Relaxed structures: amorphous Sb38In5Se57

A learned potential made each cell by melting and quenching, and DFT then relaxed it at 0 K.

A cell of the glass, with its volume free (In5Sb37Se56), relaxed in r2SCAN+rVV10:
98
Lattice="14.3271 0 0 0 14.3271 0 0 0 14.3271" pbc="T T T"
Sb 1.554 1.507 0.096
Se 7.789 0.153 0.246
Se 1.248 6.586 0.217
Sb 0.963 10.639 0.2
Sb 4.564 4.193 0.363
Sb 10.703 5.149 0.407
Se 5.347 6.745 0.541
Se 3.346 9.823 0.973
Se 11.786 13.989 1.079
Se 10.044 2.787 1.299
Sb 13.752 8.406 1.367
Sb 9.022 12.69 1.791
Se 6.574 11.557 1.875
Se 11.765 10.289 2.249
Sb 7.407 9.082 2.272
Se 0.752 12.281 2.335
Se 9.721 6.543 2.416
Sb 3.244 7.597 2.46
Se 12.502 4.616 2.784
Sb 0.805 4.239 2.875
Se 3.935 14.192 2.859
Se 0.072 1.744 3.643
Se 7.6 0.69 3.698
Sb 2.806 11.222 3.674
Sb 11.944 6.93 3.794
Se 5.402 8.457 3.846
Se 1.518 8.987 4.075
Sb 13.208 11.147 4.169
Se 3.578 3.587 4.275
Se 8.919 9.904 4.265
Sb 5.757 13.35 4.479
Se 11.851 13.359 4.481
In 2.578 1.045 4.84
Se 0.684 5.802 4.878
Se 10.499 2.709 4.962
Se 7.193 5.364 5.46
Se 1.533 12.744 5.618
Sb 6.033 2.731 5.748
Sb 6.884 10.4 5.827
Sb 9.318 0.558 5.864
Sb 13.287 2.535 5.931
Se 11.096 6.34 6.275
Se 4.809 0.359 6.53
Sb 2.539 4.489 6.548
Se 3.909 7.172 6.631
Sb 13.057 14.052 6.711
In 9.328 4.343 6.766
Se 11.747 10.185 6.952
Se 1.416 2.007 7.08
Se 7.813 12.385 7.292
Se 7.605 8.5 7.523
Se 0.626 8.824 7.49
Se 7.962 2.06 7.577
Sb 5.989 5.981 7.73
Se 4.099 10.813 7.758
Se 4.799 3.523 7.951
Sb 2.585 12.955 8.024
Sb 13.594 5.879 8.103
In 10.293 8.235 8.229
Se 11.006 0.072 8.327
In 10.236 11.86 8.278
Se 12.432 3.602 8.927
Sb 2.669 7.939 8.954
Se 9.02 5.714 9.143
Sb 13.601 9.926 9.419
Se 0.469 12.344 9.382
Sb 5.82 11.749 9.493
Se 1.56 5.619 9.555
Se 12.293 7.289 9.898
Sb 7.1 9.112 10.24
Se 9.855 10.175 10.227
Se 2.029 1.939 10.354
Se 5.327 6.998 10.591
Se 6.327 0.638 10.752
Se 9.394 2.326 10.848
Sb 10.776 4.561 10.761
Sb 6.927 3.214 11.031
Sb 13.551 0.531 11.126
Se 3.737 12.025 11.283
In 3.766 0.404 11.538
Se 1.064 9.165 11.506
Se 11.592 13.126 11.556
Sb 1.373 3.532 12.281
Se 3.79 4.569 12.264
Sb 14.182 6.99 12.289
Sb 7.797 13.059 12.363
Se 12.743 2.526 12.747
Sb 4.124 7.834 12.802
Se 6.228 9.562 12.982
Se 0.799 13.794 12.98
Se 8.443 5.565 13.305
Sb 5.304 11.939 13.522
Sb 10.581 1.194 13.596
Se 12.233 8.242 13.553
Sb 12.048 11.929 13.845
Sb 7.26 3.337 13.895
Se 4.071 1.039 14.04
Se 9.492 11.14 13.973

A cell of the glass, with its volume free (In5Sb39Se58), relaxed in r2SCAN+rVV10:
102
Lattice="14.5173 0 0 0 14.5173 0 0 0 14.5173" pbc="T T T"
Sb 9.098 1.058 0.122
Se 9.03 10.668 0.153
Se 6.68 3.016 0.261
In 7 12.391 0.485
Se 6.728 6.781 0.92
Sb 11.552 7.665 1.083
Se 4.788 13.893 1.071
Sb 12.999 0.875 1.226
Se 13.628 6.178 1.166
Sb 4.356 8.97 1.229
In 0.729 8.292 1.478
Sb 8.701 5.03 1.565
Se 0.601 13.667 1.561
Se 0.3 2.896 1.837
Se 2.512 10.745 1.903
Se 10.89 2.866 2.066
In 13.59 11.613 2.157
Se 8.289 14.074 2.318
Sb 6.116 1.008 2.647
Se 11.173 12.374 2.743
Se 6.217 10.652 2.922
Sb 8.256 8.717 3.003
Se 10.291 6.597 3.144
Se 3.801 3.454 3.203
Se 2.542 7.37 3.363
Se 13.703 9.363 3.51
Sb 12.977 3.555 3.567
Sb 1.218 0.719 3.795
Sb 3.424 12.404 3.776
Se 7.417 4.518 3.944
Sb 1.967 5.059 4.348
Sb 6.428 6.923 4.462
Se 13.355 1.203 4.719
Se 5.653 0.104 5.035
Sb 11.221 11.517 5.135
Se 1.194 12.805 5.145
Se 8.97 9.936 5.302
Sb 7.27 12.397 5.257
Sb 5.059 10.554 5.372
Sb 1.094 9.056 5.483
Sb 4.536 3.083 5.676
Se 10.452 13.909 5.843
Se 14.318 6.853 5.953
Sb 8.597 2.833 6.06
Se 3.602 5.429 6.342
Se 2.266 1.909 6.443
Se 10.964 3.769 6.417
Sb 8.374 6.66 6.54
Sb 11.804 8.669 6.82
Sb 3.212 14.081 7.173
Se 13.939 10.196 7.311
Se 7.309 4.488 7.611
Se 7.658 12.453 7.923
Se 2.702 8.303 8.101
Se 7.153 8.351 8.154
Se 0.672 4.532 8.366
Se 10.595 10.517 8.355
Sb 9.954 13.623 8.355
Se 5.118 0.829 8.613
Se 8.782 1.522 8.646
Sb 0.371 7.149 8.593
Se 4.609 11.297 8.622
Sb 1.976 10.906 8.839
Se 11.587 7.105 8.854
Se 1.365 13.867 8.983
Sb 10.673 3.391 9.069
Se 12.666 1.793 9.366
Sb 6.149 6.498 9.809
In 9.4 8.548 9.839
Sb 3.65 2.965 9.88
Sb 5.752 13.217 10.01
Sb 12.857 9.76 10.286
Sb 0.063 3.587 10.679
Se 7.717 10.534 11.004
Se 8.376 6.377 11.082
Sb 1.994 0.841 11.203
Se 13.252 12.269 11.163
Se 5.755 2.832 11.39
Se 2.455 5.012 11.427
Se 12.86 5.324 11.475
Se 4.996 8.024 11.524
Se 0.259 8.347 11.578
Sb 2.212 10.038 11.653
Sb 11.645 0.562 11.878
Se 3.822 13.615 11.905
Se 11.002 9.137 12.086
Sb 9.806 11.491 12.347
Se 10.124 2.742 12.373
Sb 7.138 8.733 12.94
Se 7.607 14.122 12.924
Sb 0.551 12.018 13.002
Se 13.695 1.464 13.203
Sb 5.747 4.898 13.242
In 5.219 1.029 13.404
Sb 12.057 4.146 13.696
Se 10.285 6.152 13.836
Se 5.305 10.562 13.792
Se 2.742 1.982 13.881
Sb 2.895 4.569 13.968
Se 2.542 7.987 14.103
Se 11.042 13.809 14.291
Se 13.712 10.26 14.417

A cell of the glass, with its volume free (In5Sb37Se56), relaxed in r2SCAN+rVV10:
98
Lattice="14.3189 0 0 0 14.3189 0 0 0 14.3189" pbc="T T T"
Sb 12.992 0.299 0.392
Se 8.214 4.541 0.418
Se 1.342 4.368 0.491
Sb 10.411 7.396 0.575
In 4.606 8.829 0.757
Sb 13.123 10.941 0.856
Sb 8.018 12.94 0.907
Se 7.406 9.018 1.076
Se 12.862 6.859 1.216
Se 1.919 7.815 1.25
Sb 2.114 13.112 1.25
Se 11.75 2.76 1.368
Se 4.495 2.431 1.495
Se 5.501 12.692 1.587
Se 0.947 1.03 1.975
Se 8.477 0.786 2.348
Se 0.725 11.37 2.589
Sb 3.793 4.521 2.889
Se 10.549 9.923 2.883
Sb 8.087 10.807 3.038
Se 10.068 5.837 3.138
Se 6.201 5.499 3.182
Se 4.452 9.613 3.313
Sb 10.808 0.087 3.492
In 1.881 8.919 3.729
Sb 5.383 14.173 3.732
In 11.861 3.942 3.885
Se 0.157 4.228 3.937
Se 3.019 13.003 3.958
Se 13.563 8.716 4.114
Sb 7.884 3.787 4.311
Sb 10.45 7.999 4.676
Sb 5.389 7.626 5.014
Sb 1.241 0.394 5.139
Sb 3.759 2.61 5.138
Se 9.8 12.607 5.117
Se 10.696 1.972 5.216
Se 13.623 13.006 5.273
Se 2.599 6.847 5.44
Se 8.041 8.585 5.465
Se 6.039 12.557 5.705
Se 6.24 2.409 5.864
Se 1.893 10.536 6.172
Sb 13.611 10.103 6.27
Sb 0.174 4.686 6.474
Se 11.85 5.293 6.454
Sb 8.498 5.49 6.618
Sb 8.043 13.814 6.726
Se 5.056 9.43 7.082
Se 5.943 5.592 7.214
Se 13.851 2.213 7.284
Se 2.778 14.232 7.3
Se 2.983 3.726 7.356
Sb 2.525 8.387 7.617
Sb 12.104 13.874 7.629
Se 13.954 7.884 7.827
Se 9.007 3.343 8.089
Se 11.016 11.516 8.437
Sb 8.359 11.488 8.536
Sb 1.695 1.787 8.736
Sb 6.351 7.709 8.669
Sb 11.363 4.216 8.865
Sb 1.857 12.111 9.31
Se 5.622 0.924 9.437
Se 5.122 11.507 9.537
Se 13.978 13.63 9.511
Se 10.577 6.589 9.694
Se 11.007 0.827 9.795
Sb 13.33 9.315 9.924
Se 4.289 7.295 10.179
Sb 7.794 1.942 10.571
Se 6.981 4.39 10.931
Se 14.148 4.974 10.863
Se 1.265 9.94 10.941
Se 8.39 12.629 10.884
Sb 11.023 12.948 11.073
In 5.009 9.552 11.349
Sb 5.13 13.452 11.268
Se 2.514 13.715 11.258
Sb 12.548 6.945 11.44
Se 7.472 8.599 11.658
Se 3.345 3.564 11.815
Se 10.622 3.472 12.036
Se 13.945 1.664 12.63
Sb 9.351 5.72 12.609
Sb 2.639 5.804 12.94
Se 7.109 1.248 13.117
Se 10.888 9.408 13.078
Sb 6.002 3.74 13.318
Sb 13.052 4.054 13.26
Sb 8.414 10.316 13.253
Se 3.911 10.632 13.381
Se 0.063 12.522 13.501
Se 10.54 14.058 13.537
Sb 2.358 2.121 13.968
Sb 14.257 8.476 14.053
Se 4.903 6.308 14.197
In 9.471 2.169 14.291

A cell of the glass, with its volume free (In5Sb39Se58), relaxed in r2SCAN+rVV10:
102
Lattice="14.586 0 0 0 14.586 0 0 0 14.586" pbc="T T T"
Se 3.727 1.285 0.039
In 2.211 3.429 0.236
Se 4.315 5.204 0.311
Se 7.656 0.457 0.47
Sb 8.473 6.184 0.591
Sb 10.348 1.871 0.85
Se 0.08 1.393 0.86
Se 1.062 11.721 1.062
Se 4.44 9.454 1.225
Se 10.015 11.085 1.5
Sb 12.178 12.531 1.469
Se 12.139 3.797 1.569
Sb 6.525 11.117 1.649
Sb 6.484 4.226 1.738
Se 0.679 5.085 1.76
Se 4.58 12.964 1.752
Sb 2.722 6.736 2.077
Se 8.105 8.433 2.1
Sb 1.967 0.127 2.168
Se 12.226 7.532 2.177
Sb 2.998 11.097 2.697
Se 11.142 0.058 2.841
Se 8.901 2.873 2.788
Sb 10.33 5.336 2.75
In 13.272 1.615 3.137
Sb 6.059 7.242 3.287
Se 2.796 2.288 3.526
Sb 10.904 9.654 3.526
Se 12.989 11.222 3.555
Se 7.709 13.731 3.66
Sb 5.567 0.822 3.759
Se 1.075 8.411 3.751
Se 3.582 5.571 4.236
Se 0.31 14.042 4.229
Sb 13.916 6.72 4.674
Se 5.162 9.315 4.726
Se 7.381 6.325 5.333
Se 13.874 2.848 5.35
Se 4.305 13.999 5.525
Sb 8.914 1.176 5.63
Sb 1.456 1.369 5.602
Se 6.676 2.491 5.563
Sb 6.676 12.413 5.629
In 2.897 7.673 5.74
Se 8.969 10.679 5.677
Se 12.66 8.637 5.965
Se 11.654 13.473 6.173
Se 10.867 4.776 6.336
Sb 6.597 8.415 6.778
Se 1.766 10.027 6.774
Se 0.754 6.258 6.939
Sb 10.18 7.201 7.167
Se 3.296 3.796 7.428
Se 7.881 14.042 7.446
Sb 9.93 12.161 7.632
Sb 11.863 0.984 7.721
Sb 9.138 3.442 7.738
Se 4.492 7.328 7.866
Sb 14.519 8.517 7.948
Sb 5.694 4.596 8.143
Se 5.392 11.04 8.246
Se 2.216 13.096 8.502
Sb 4.345 14.542 8.8
Se 8.236 6.45 8.881
Se 14.009 0.247 9.096
Sb 2.954 10.672 9.106
Sb 2.552 2.193 9.285
Se 11.731 7.451 9.274
Se 6.45 2.404 9.628
Se 11.037 3.532 9.643
Se 10.438 14.392 9.703
Se 12.265 11.145 9.807
Sb 6.666 9.513 10.082
Se 1.552 7.535 10.189
Se 8.091 11.67 10.392
Se 5.163 5.431 10.677
Sb 14.317 2.411 10.802
Sb 9.984 6.366 10.849
Sb 12.611 13.513 11.03
Sb 4.55 2.904 11.322
Sb 10.012 1.989 11.451
Se 4.603 14.277 11.496
In 10.389 10.779 11.641
Se 0.847 11.55 11.727
Sb 14.333 9.15 11.821
Se 4.713 9.507 11.823
Sb 3.363 7.16 11.943
Se 9.071 8.532 12.147
Se 12.391 1.654 12.521
Se 1.379 4.363 12.512
Sb 2.342 0.014 12.759
Sb 7.794 13.582 12.766
Se 12.211 6.263 13.038
Se 10.351 13.088 13.095
Se 9.254 3.838 13.523
Se 12.472 10.212 13.615
Sb 2.705 11.807 13.595
Se 6.99 11.298 13.697
Sb 6.913 2.687 13.869
Se 1.253 8.425 13.867
In 0.048 6.101 13.954
Sb 11.045 8.174 14.403

A cell of the glass, with its volume free (In5Sb37Se56), relaxed in r2SCAN+rVV10:
98
Lattice="14.4049 0 0 0 14.4049 0 0 0 14.4049" pbc="T T T"
Se 13.26 10.7 0.09
Sb 11.572 8.648 0.211
Se 13.619 7.033 0.264
Se 7.857 2.372 0.605
In 3.406 4.397 0.653
Sb 0.98 8.98 0.713
Se 5.661 9.128 0.747
Se 8.95 10.952 0.878
Sb 2.337 13.593 1.142
Se 11.485 2.467 1.703
Se 2.921 6.915 1.65
Sb 6.47 11.375 1.687
Sb 10.116 0.189 1.771
Se 3.09 11.2 1.914
Sb 10.936 5.265 2.149
Sb 6.048 1.337 2.205
Se 1.168 3.446 2.231
Sb 7.389 6.867 2.446
Se 4.969 3.649 2.813
Se 11.188 8.072 2.888
Se 11.807 12.896 2.931
Sb 0.983 5.993 3.097
Sb 0.242 13.803 3.149
Se 0.069 9.226 3.215
Se 8.831 4.908 3.51
Se 3.012 0.048 3.553
Sb 8.889 9.063 3.687
Sb 1.479 11.225 4
Sb 13.081 2.295 4.05
Se 7.533 1.265 4.259
In 2.917 2.699 4.34
Se 5.572 6.903 4.268
Se 12.704 4.754 4.914
Se 2.63 5.326 5.092
In 10.933 13.559 5.317
Se 10.881 1.759 5.48
Se 5.58 10.71 5.483
Se 12.417 10.378 5.798
Sb 6.77 3.592 5.913
Se 8.834 12.102 5.866
Se 0.788 1.98 6.018
Se 8.98 7.719 5.962
Sb 6.241 13.218 6.062
Sb 12.109 7.838 6.318
In 0.448 4.616 6.428
Se 0.316 7.479 6.537
Sb 6.455 7.836 6.571
Se 4.426 2.57 6.683
Sb 3.277 10.639 6.787
Se 3.272 13.269 6.893
Se 13.077 13.38 6.918
Sb 12.845 1.476 7.789
Se 7.834 2.162 7.844
Se 6.563 5.55 7.88
In 3.824 4.842 8.113
Sb 12.392 11.018 8.333
Se 3.444 7.438 8.639
Se 6.697 13.405 8.633
Sb 9.827 3.515 8.715
Sb 9.048 12.33 8.651
Se 11.857 8.131 8.887
Se 7.853 10.036 8.932
Se 0.488 10.532 8.907
Se 1.124 4.552 8.968
Sb 0.908 7.251 9.114
Se 10.717 1.163 9.49
Sb 4.386 10.804 9.508
Sb 2.614 13.063 9.533
Se 0.324 1.068 9.665
Sb 9.259 7.999 9.759
Se 4.779 3.949 10.485
Se 4.254 0.301 10.71
Se 8.791 4.453 10.963
Se 12.552 12.773 11.047
Se 6.374 7.943 11.122
Sb 12.967 1.11 11.523
Se 8.676 13.135 11.524
Sb 2.684 2.287 11.563
Sb 14.125 10.405 11.612
Se 12.669 4.165 11.679
Sb 4.52 6.278 11.746
Se 10.295 9.278 11.724
Sb 6.654 11.524 12.023
Se 1.561 8.348 12.103
Sb 3.411 10.131 12.135
Se 1.597 12.044 12.412
Sb 6.369 2.745 12.908
Sb 10.38 3.654 12.885
Sb 10.714 12.077 12.86
Se 1.745 4.897 12.957
Se 0.541 1.254 13.442
Sb 7.79 9.152 13.423
Se 5.827 5.205 13.821
Se 4.023 1.93 13.876
Se 11.331 14.362 13.943
Sb 14.105 3.708 13.977
Se 5.736 12.865 14.076
Se 9.891 5.898 14.162

A cell of the glass, with its volume free (In5Sb39Se58), relaxed in r2SCAN+rVV10:
102
Lattice="14.6037 0 0 0 14.6037 0 0 0 14.6037" pbc="T T T"
Se 0.177 10.027 0.122
Sb 9.306 5.006 0.363
Sb 14.404 7.341 0.468
Se 13.439 13.42 0.532
Se 6.816 4.454 0.673
Se 7.905 12.55 0.739
In 10.817 13.149 0.836
Se 3.506 4.628 0.937
Se 14.418 4.27 1.07
Se 9.959 0.968 1.176
Se 9.116 7.45 1.326
Sb 6.461 10.295 1.505
Se 10.534 10.675 1.64
Se 5.057 7.816 1.89
Se 12.557 7.397 2.401
Se 1.799 7.634 2.431
Se 4.671 13.67 2.485
Sb 7.238 13.951 2.802
Sb 1.799 4.888 2.912
Sb 12.721 9.936 2.865
Sb 4.791 2.364 3.033
Sb 6.66 6.039 2.962
Se 1.607 11.767 3.13
Se 2.221 1.922 3.247
Sb 8.328 9.913 3.708
Sb 10.277 5.663 3.914
Sb 13.974 0.116 4
Se 11.888 3.654 4.143
Se 11.429 14.084 4.054
Se 4.614 4.802 4.188
Sb 3.706 10.792 4.285
Sb 9.765 2.154 4.473
Sb 0.345 8.314 4.551
Se 7.664 12.218 4.75
Se 6.399 8.337 4.914
Sb 14.49 12.066 5.083
Se 5.487 1.196 5.305
Se 8.451 4.343 5.251
Se 14.546 5.935 5.404
Sb 11.386 9.789 5.494
Sb 2.283 1.086 5.946
Se 2.497 9.076 5.91
Se 10.531 7.329 5.983
Se 14.277 1.664 6.069
Se 3.918 12.361 6.335
Sb 10.585 13.48 6.506
Se 10.399 1.435 6.931
Se 2.716 3.409 6.979
Sb 5.337 3.118 7.101
Se 13.384 9.4 7.114
Sb 7.133 7.428 7.26
In 12.96 6.761 7.416
Sb 1.67 11.571 7.357
Se 4.679 6.565 7.493
Se 12.701 12.867 7.914
Se 12.481 4.041 7.951
Se 6.9 9.899 8.102
Se 1.712 14.104 8.507
Se 5.45 1.058 8.677
Sb 9.4 10.499 8.736
Se 8.388 4.097 9.029
Se 0.684 6.505 9.011
Sb 13.845 0.306 9.082
Se 8.399 12.857 9.257
Sb 8.637 1.469 9.449
Sb 0.108 3.996 9.395
Se 11.434 7.194 9.608
Se 3.302 9.519 9.77
Sb 3.92 6.72 9.987
Sb 11.065 4.507 10.214
Se 11.137 1.576 10.362
Se 14.023 9.915 10.797
Se 6.294 7.433 10.873
Sb 5.605 9.963 10.937
In 4.854 1.514 11.22
In 13.718 7.19 11.163
Se 9.526 10 11.287
Se 4.912 13.319 11.289
Sb 2.264 13.158 11.414
Se 13.804 13.56 11.423
Se 2.072 1.218 11.523
In 7.314 4.148 11.502
Se 4.732 4.241 11.511
Se 13.517 4.413 11.685
Sb 8.247 12.263 11.829
Se 7.583 1.537 11.966
Sb 1.794 9.755 12.243
Se 9.092 5.776 12.513
Se 1.628 7.232 12.508
Se 10.485 13.398 12.654
Sb 12.698 10.241 13.091
Sb 10.548 1.403 13.247
Se 12.114 7.718 13.283
Sb 13.474 0.685 13.396
Se 4.519 9.684 13.438
Sb 1.631 4.163 13.794
Sb 5.458 7.2 13.925
Se 4.677 1.412 14.111
Sb 7.887 8.796 14.096
Se 2.328 12.81 14.106
Sb 1.996 1.354 14.192
Sb 4.845 13.356 14.284
